Relaxed structures: R3c BiAlO3(11-20) on I-42d CuGaS2(110)

2 cells of BiAlO3(11-20) on 2 of CuGaS2(110), with [2-201] along [1-10]; the film is strained by −1.1% and −3.0% in the plane and +1.0% along its normal. The learned potential PET-MAD placed the film on the substrate, for up to three pairs of terminations. DFT then relaxed up to 6 Å on each side of the interface, with the rest of the substrate held and the rest of the film rigid, and the same atoms of each slab alone.

The interface (28 Al, 28 Bi, 24 Cu, 24 Ga, 84 O and 48 S atoms), relaxed in r2SCAN+rVV10:
236
Lattice="4.3727 6.0972 0 -8.5019 6.0972 0 0 0 56" pbc="T T F"
S -3.189 2.337 7.378
S -5.254 8.434 7.378
S -7.486 5.406 7.702
S -1.048 5.406 7.702
Cu -1.369 3.237 8.232
Ga -5.573 6.471 8.223
Ga 0.864 6.471 8.223
Cu -3.434 9.334 8.232
Cu -6.149 8.968 9.399
Cu 0.289 8.968 9.399
S 0.088 2.283 9.61
S -4.242 5.25 9.578
S 2.195 5.25 9.578
Ga -2.126 6.092 9.575
Ga 4.312 6.092 9.575
S -1.976 8.38 9.61
S -3.174 2.287 11.444
Cu -5.294 6.093 11.439
Cu 1.143 6.093 11.439
S -5.239 8.384 11.444
Ga -1.013 3.061 11.454
S -7.455 5.346 11.461
S -1.018 5.346 11.461
Ga -3.078 9.158 11.454
Cu 0 0 13.33
S 0.029 2.285 13.332
Ga -4.251 3.049 13.33
Ga 2.186 3.049 13.33
S -4.22 5.337 13.328
S 2.218 5.337 13.328
Cu -2.065 6.097 13.33
S -2.035 8.382 13.332
S -3.187 2.288 15.208
Cu -1.032 3.049 15.206
S -1.003 5.334 15.204
Ga -5.283 6.097 15.206
Ga 1.154 6.097 15.206
S -5.252 8.385 15.208
Cu -3.097 9.146 15.206
S -3.067 11.431 15.204
Ga 0 0 17.082
S 0.031 2.288 17.08
Cu -4.251 3.049 17.082
Cu 2.186 3.049 17.082
S -4.221 5.334 17.083
S 2.216 5.334 17.083
Ga -2.065 6.097 17.082
S -2.033 8.385 17.08
Ga -1.032 3.049 18.957
S -7.438 5.337 18.959
S -1.001 5.337 18.959
Cu -5.283 6.097 18.957
Cu 1.154 6.097 18.957
S -5.254 8.382 18.956
S 1.183 8.382 18.956
Ga -3.097 9.146 18.957
Cu 0 0 20.833
S 0.029 2.285 20.835
Ga -4.251 3.049 20.833
Ga 2.186 3.049 20.833
S -4.22 5.337 20.831
S 2.218 5.337 20.831
Cu -2.065 6.097 20.833
S -2.035 8.382 20.835
S -3.187 2.288 22.711
Cu -1.032 3.049 22.709
S -1.003 5.334 22.707
Ga -5.283 6.097 22.709
Ga 1.154 6.097 22.709
S -5.252 8.385 22.711
Cu -3.097 9.146 22.709
S -3.067 11.431 22.707
S 0.091 2.265 24.526
Cu -4.33 3.113 24.52
S 2.252 5.271 24.547
S -4.244 5.384 24.61
Ga -2.074 6.121 24.566
S -2.084 8.405 24.596
Ga -4.116 12.172 24.6
Cu -6.232 9.065 24.716
Ga -1.092 3.026 26.306
S 1.158 8.374 26.325
S -0.933 5.306 26.392
Cu 1.209 6.112 26.356
S -7.43 5.351 26.494
Cu -5.291 6.15 26.511
Ga -3.111 9.182 26.509
S -5.275 8.441 26.741
Cu -2.366 6.179 27.85
S 0.034 2.175 28.105
S -4.249 5.154 28.281
S -1.939 8.322 28.274
Ga 0.29 8.976 28.337
Ga 1.904 3.489 28.375
S 2.175 5.665 28.35
Cu -4.079 11.937 28.528
O 0.989 8.299 29.876
O -3.032 11.16 30.028
O 1.533 3.465 30.279
O -3.163 6.943 30.612
Bi -0.545 2.615 30.76
Bi -4.895 5.704 30.821
Bi -2.718 9.071 31.026
O -3.149 4.45 31.195
Bi 1.241 5.858 31.238
O -7.356 7.376 31.373
Al -1.988 5.857 31.501
Al 0.495 8.861 31.504
O -4.681 9.888 31.541
Al -3.761 11.806 31.518
O -0.632 7.168 31.585
O -0.604 4.643 31.658
Al -6.094 8.742 31.66
O 3.358 6.357 32.444
O -5.087 7.524 32.631
O -0.715 9.649 32.576
O -2.824 2.081 32.729
O -2.796 11.219 32.905
O 1.565 3.313 33.05
O -2.559 6.156 33.172
O 1.116 5.791 33.669
O -2.93 8.774 33.78
Al 2.545 7.199 33.943
Bi -0.607 7.223 34.039
Al -1.674 10.249 34.033
Bi -6.829 7.17 34.075
Al -3.844 7.171 34.052
Bi -4.663 10.232 34.065
O -0.796 2.741 34.186
Bi -2.74 4.046 34.205
Al 0.439 4.136 34.156
O -5.016 5.691 34.399
O -0.862 5.121 35.194
O -5.088 8.191 35.248
O 3.412 6.25 35.308
O 1.383 7.863 35.434
O -0.793 9.322 35.387
O -2.907 10.842 35.491
O 1.298 3.673 35.677
O -2.952 6.712 35.665
O -2.981 4.241 36.536
O -7.232 7.29 36.536
Bi -0.496 2.672 36.779
Bi -4.747 5.721 36.779
Al -1.767 5.721 36.78
Bi 1.692 5.72 36.786
Al -6.018 8.77 36.78
Bi -2.559 8.769 36.786
Al 0.42 8.77 36.782
Al -3.831 11.818 36.782
O -0.796 7.291 37.023
O -5.047 10.339 37.023
O 3.487 6.672 37.972
O -0.764 9.72 37.972
O -0.846 4.743 38.068
O -5.097 7.792 38.068
O 1.279 3.217 38.195
O -2.972 6.266 38.195
O 1.362 8.195 38.291
O -2.889 11.244 38.291
O 1.331 5.766 39.237
O -2.92 8.814 39.237
Bi -2.62 4.196 39.487
Al 0.359 4.197 39.483
Bi -6.871 7.244 39.487
Al -3.892 7.245 39.483
Bi -0.435 7.245 39.481
Al 2.545 7.245 39.482
Bi -4.686 10.293 39.481
Al -1.706 10.294 39.482
O -0.857 2.718 39.725
O -5.108 5.766 39.725
O -0.825 5.147 40.674
O -5.076 8.196 40.674
O 3.466 6.268 40.77
O -0.785 9.316 40.77
O 1.34 7.79 40.897
O -2.911 10.839 40.897
O 1.301 3.623 40.993
O -2.95 6.671 40.993
O -2.981 4.241 41.939
O -7.232 7.29 41.939
Bi -0.496 2.672 42.183
Bi -4.747 5.721 42.183
Al -1.767 5.721 42.184
Bi 1.692 5.72 42.189
Al -6.018 8.77 42.184
Bi -2.559 8.769 42.189
Al 0.42 8.77 42.185
Al -3.831 11.818 42.185
O -0.796 7.291 42.426
O -5.047 10.339 42.426
O -0.838 4.695 43.436
O 3.487 6.672 43.376
O -5.089 7.744 43.436
O -0.764 9.72 43.376
O 1.288 3.184 43.635
O -2.963 6.233 43.635
O 1.361 8.194 43.731
O -2.89 11.242 43.731
O 1.378 5.717 44.625
O -2.872 8.766 44.625
Bi -2.631 4.199 44.869
Al 0.383 4.175 44.924
Bi -6.882 7.247 44.869
Al -3.868 7.223 44.924
Al 2.549 7.216 44.912
Bi -0.442 7.269 44.862
Bi -4.693 10.318 44.862
Al -1.702 10.265 44.912
O -0.886 2.723 45.2
O -5.137 5.772 45.2
O -0.794 5.162 45.97
O 3.614 6.243 45.994
O -5.045 8.211 45.97
O -0.637 9.291 45.994
O 1.354 7.663 46.45
O -2.897 10.711 46.45
O 1.292 3.532 46.551
O -2.959 6.581 46.551
O -2.726 4.017 47.486
Al -1.572 5.673 47.5
O -6.977 7.066 47.486
Al -5.823 8.722 47.5
Al 0.26 8.856 47.477
Al -3.991 11.904 47.477
Bi -0.732 2.822 47.668
Bi -4.983 5.871 47.668
Bi 1.639 5.702 47.848
Bi -2.611 8.751 47.848
O -0.84 7.319 47.864
O -5.091 10.367 47.864
O 3.427 6.725 48.644
O -0.824 9.773 48.644
O -0.5 4.764 48.654
O -4.751 7.813 48.654

The strained slab of R3c BiAlO3(11-20) alone (28 Al, 28 Bi and 84 O atoms), relaxed in r2SCAN+rVV10:
140
Lattice="4.3727 6.0972 0 -8.5019 6.0972 0 0 0 32" pbc="T T F"
Bi -0.515 2.883 6.647
O 1.519 3.683 6.76
Bi -4.858 6.009 6.787
O -2.826 6.824 6.776
O -2.602 1.905 7.094
O -2.55 11.026 7.083
O -3.561 4.483 7.611
O 0.717 1.402 7.66
Bi 1.397 5.917 7.911
Bi -2.787 8.99 7.947
Al -2.044 5.776 7.956
Al -6.269 8.814 8.045
O -0.852 4.449 8.085
Al -3.815 2.741 8.154
O -0.501 7.123 8.165
O -4.745 10.093 8.219
Al -3.734 11.866 8.175
O -5.168 7.418 8.43
O 3.348 6.349 9.258
O -0.86 9.447 9.264
O -2.605 6.196 9.63
O -3.002 2.161 9.665
O 1.614 3.183 9.667
O -2.88 11.29 9.666
O 1.065 5.712 10.241
O -3.105 8.761 10.311
Bi -0.545 7.323 10.553
Bi -4.782 10.358 10.581
Al -3.797 7.126 10.725
Al 2.574 7.286 10.66
Al -1.685 10.316 10.682
Al 0.449 4.089 10.773
Bi -6.896 7.216 10.818
O -0.777 2.734 10.852
Bi -2.685 4.168 10.86
O -5.011 5.752 10.888
O -0.843 5.063 11.878
O -5.097 8.112 11.854
O 3.453 6.283 11.979
O -0.786 9.332 11.995
O 1.418 7.797 12.178
O -2.835 10.844 12.187
O 1.327 3.631 12.281
O -2.929 6.668 12.264
O -2.983 4.246 13.173
O -7.234 7.294 13.173
Bi -0.498 2.676 13.417
Bi -4.748 5.725 13.417
Al -1.769 5.725 13.418
Bi 1.69 5.724 13.424
Al -6.02 8.774 13.418
Bi -2.561 8.773 13.424
Al 0.418 8.774 13.42
Al -3.833 11.822 13.42
O -0.798 7.295 13.661
O -5.049 10.344 13.661
O 3.485 6.676 14.61
O -0.766 9.725 14.61
O -0.848 4.748 14.706
O -5.099 7.796 14.706
O 1.277 3.222 14.833
O -2.974 6.27 14.833
O 1.36 8.2 14.929
O -2.891 11.248 14.929
O 1.329 5.77 15.875
O -2.922 8.819 15.875
Bi -2.622 4.2 16.125
Al 0.357 4.201 16.121
Bi -6.873 7.249 16.125
Al -3.894 7.25 16.121
Bi -0.437 7.249 16.119
Al 2.543 7.25 16.12
Bi -4.688 10.298 16.119
Al -1.708 10.298 16.12
O -0.859 2.722 16.362
O -5.109 5.771 16.362
O -0.826 5.152 17.312
O -5.077 8.2 17.312
O 3.464 6.272 17.407
O -0.787 9.321 17.407
O 1.338 7.795 17.535
O -2.913 10.843 17.535
O 1.299 3.627 17.631
O -2.952 6.676 17.631
O -2.983 4.246 18.577
O -7.234 7.294 18.577
Bi -0.498 2.676 18.82
Bi -4.748 5.725 18.82
Al -1.769 5.725 18.822
Bi 1.69 5.724 18.827
Al -6.02 8.774 18.822
Bi -2.561 8.773 18.827
Al 0.418 8.774 18.823
Al -3.833 11.822 18.823
O -0.798 7.295 19.064
O -5.049 10.344 19.064
O 3.485 6.676 20.013
O -0.766 9.725 20.013
O -0.84 4.699 20.073
O -5.091 7.748 20.073
O 1.286 3.189 20.272
O -2.965 6.237 20.272
O 1.36 8.198 20.369
O -2.891 11.246 20.369
O 1.377 5.722 21.263
O -2.874 8.77 21.263
Bi -2.633 4.203 21.507
Al 2.548 7.221 21.549
Bi -6.884 7.252 21.507
Bi -0.444 7.274 21.5
Bi -4.694 10.322 21.5
Al -1.703 10.269 21.549
Al 0.381 4.179 21.562
Al -3.87 7.228 21.562
O -0.888 2.727 21.837
O -5.139 5.776 21.837
O -0.796 5.167 22.608
O 3.612 6.247 22.631
O -5.047 8.215 22.608
O -0.639 9.296 22.631
O 1.352 7.667 23.088
O -2.899 10.716 23.088
O 1.29 3.536 23.189
O -2.961 6.585 23.189
O -2.728 4.022 24.123
Al -1.574 5.678 24.138
O -6.979 7.07 24.123
Al -5.825 8.726 24.138
Al 0.258 8.86 24.115
Al -3.993 11.909 24.115
Bi -0.734 2.826 24.306
Bi -4.985 5.875 24.306
Bi 1.638 5.707 24.485
O -0.842 7.323 24.502
Bi -2.613 8.755 24.485
O -5.093 10.372 24.502
O -0.502 4.769 25.292
O 3.425 6.729 25.282
O -4.753 7.817 25.292
O -0.826 9.778 25.282
